Relaxed structures: Sr0.5Ca0.5TiO3/AgNbO3 on AgNbO3(001)

Each layer is strained to the substrate's lattice, and an alloy is one ordered cell. In a superlattice, the layers' middles were held while the interfaces relaxed.

Bulk Sr0.5Ca0.5TiO3, strained in its (001) plane, started from a⁻a⁻c⁺ tilts (Sr0.5Ca0.5TiO3), relaxed in r2SCAN:
{"group": "P2_1/m", "cell": {"a": 5.555, "b": 7.652, "c": 5.555, "beta": 90.0}, "sites": [["Ca", "2e", 0.002, 0.75, 0.4805], ["O", "2e", 0.0452, 0.75, 0.0375], ["O", "2e", 0.4414, 0.75, 0.4792], ["O", "4f", 0.2254, 0.0395, 0.2748], ["O", "4f", 0.2698, 0.0129, 0.77], ["Sr", "2e", 0.4961, 0.25, 0.0113], ["Ti", "2a", 0, 0, 0], ["Ti", "2d", 0.5, 0, 0.5]]}

Bulk Sr0.5Ca0.5TiO3, strained in its (001) plane, started from a⁻a⁻c⁻ tilts (Sr0.5Ca0.5TiO3), relaxed in r2SCAN:
{"group": "P2/c", "cell": {"a": 5.555, "b": 5.555, "c": 7.641, "beta": 90.0}, "sites": [["Ca", "2e", 0, 0.006, 0.25], ["O", "2e", 0, 0.4321, 0.75], ["O", "2f", 0.5, 0.0543, 0.75], ["O", "4g", 0.247, 0.2474, 0.0319], ["O", "4g", 0.2471, 0.2476, 0.4681], ["Sr", "2f", 0.5, 0.4975, 0.25], ["Ti", "2c", 0, 0.5, 0], ["Ti", "2d", 0.5, 0, 0]]}

A superlattice of the two layers (11 Ag, 6 Ca, 11 Nb, 72 O, 7 Sr and 13 Ti atoms), relaxed in r2SCAN:
120
Lattice="5.555 0 0 0 5.555 0 0 0 46.4995" pbc="T T T"
Nb 5.543 0.124 0.089
Ti 2.782 2.922 0.054
O 3.958 1.178 0.16
O 4.32 3.962 0.195
Ag 5.548 2.727 1.915
Ag 2.814 5.445 1.942
O 0.348 0.087 1.989
O 2.454 2.81 1.97
O 3.955 1.158 3.705
O 4.391 3.942 3.694
Nb 2.741 2.588 3.9
Nb 0.03 5.371 3.975
O 1.164 1.583 4.181
O 1.614 4.367 4.162
O 3.081 2.726 5.899
Ag 5.508 2.759 5.913
O 5.234 5.495 5.902
Ag 2.795 5.554 5.915
O 1.193 1.581 7.648
O 1.585 4.359 7.648
Nb 0 0 7.866
Nb 2.777 2.777 7.866
O 3.97 1.196 8.083
O 4.362 3.974 8.083
O 0.306 0.053 9.832
Ag 5.553 2.732 9.832
O 2.471 2.831 9.832
Ag 2.779 5.509 9.832
O 3.97 1.196 11.581
O 4.362 3.974 11.581
Nb 0 0 11.799
Nb 2.777 2.777 11.799
O 1.193 1.581 12.016
O 1.585 4.359 12.016
Ag 2.776 0.046 13.765
O 3.084 2.724 13.765
Ag 0.002 2.823 13.765
O 5.249 5.502 13.765
O 1.155 1.601 15.469
O 1.617 4.382 15.545
Nb 2.738 2.602 15.721
Nb 0.016 5.389 15.73
O 3.941 1.161 15.915
O 4.383 3.944 15.971
O 0.271 0.158 17.68
Ag 0.016 2.7 17.697
O 2.466 2.744 17.683
Ag 2.793 5.478 17.672
O 4.394 3.952 19.373
O 3.914 1.126 19.566
Nb 2.838 2.896 19.641
Nb 0.016 0.124 19.664
O 1.621 4.384 19.766
O 1.224 1.556 19.973
O 3.059 2.898 21.583
O 5.334 5.39 21.584
Sr 2.769 0.067 21.712
Ag 5.545 2.82 21.77
O 1.329 1.511 23.306
O 1.505 4.321 23.526
Ti 2.751 2.695 23.574
Ti 0 5.447 23.588
O 4.07 1.334 23.676
O 4.271 4.12 23.874
Ca 0.016 2.663 25.403
O 0.237 0.221 25.469
O 2.449 2.66 25.471
Sr 2.791 5.513 25.48
O 4.305 3.974 27.061
O 4.032 1.235 27.297
Ti 0.021 0.098 27.399
Ti 2.83 2.864 27.374
O 1.516 4.272 27.488
O 1.213 1.51 27.691
Sr 2.761 0.09 29.296
Ca 0.011 2.927 29.286
O 3.106 2.885 29.289
O 5.295 5.327 29.289
O 1.252 1.527 30.894
O 1.499 4.277 31.097
Ti 0 0 31.196
Ti 2.777 2.777 31.196
O 4.056 1.278 31.295
O 4.303 4.028 31.498
O 0.251 0.208 33.109
Ca 0.011 2.669 33.109
O 2.452 2.662 33.109
Sr 2.799 5.492 33.109
O 4.303 4.028 34.719
O 4.056 1.278 34.923
Ti 0 0 35.022
Ti 2.777 2.777 35.022
O 1.499 4.277 35.121
O 1.252 1.527 35.324
Sr 2.756 0.063 36.935
O 3.103 2.893 36.935
Ca 5.544 2.886 36.935
O 5.304 5.347 36.935
O 1.263 1.572 38.545
O 1.521 4.316 38.729
Ti 2.714 2.711 38.845
Ti 5.523 5.463 38.861
O 4.056 1.293 38.978
O 4.343 4.049 39.156
O 0.292 0.207 40.76
Ca 5.486 2.594 40.753
O 2.451 2.723 40.765
Sr 2.771 5.454 40.759
O 4.368 4.033 42.388
O 4.066 1.263 42.509
Ti 5.463 5.546 42.646
Ti 2.67 2.787 42.71
O 1.553 4.314 42.835
O 1.254 1.583 42.968
Sr 2.744 0.143 44.584
O 3.141 2.803 44.595
Ca 5.525 2.984 44.563
O 5.276 5.408 44.586
O 1.197 1.537 46.159
O 1.502 4.256 46.255
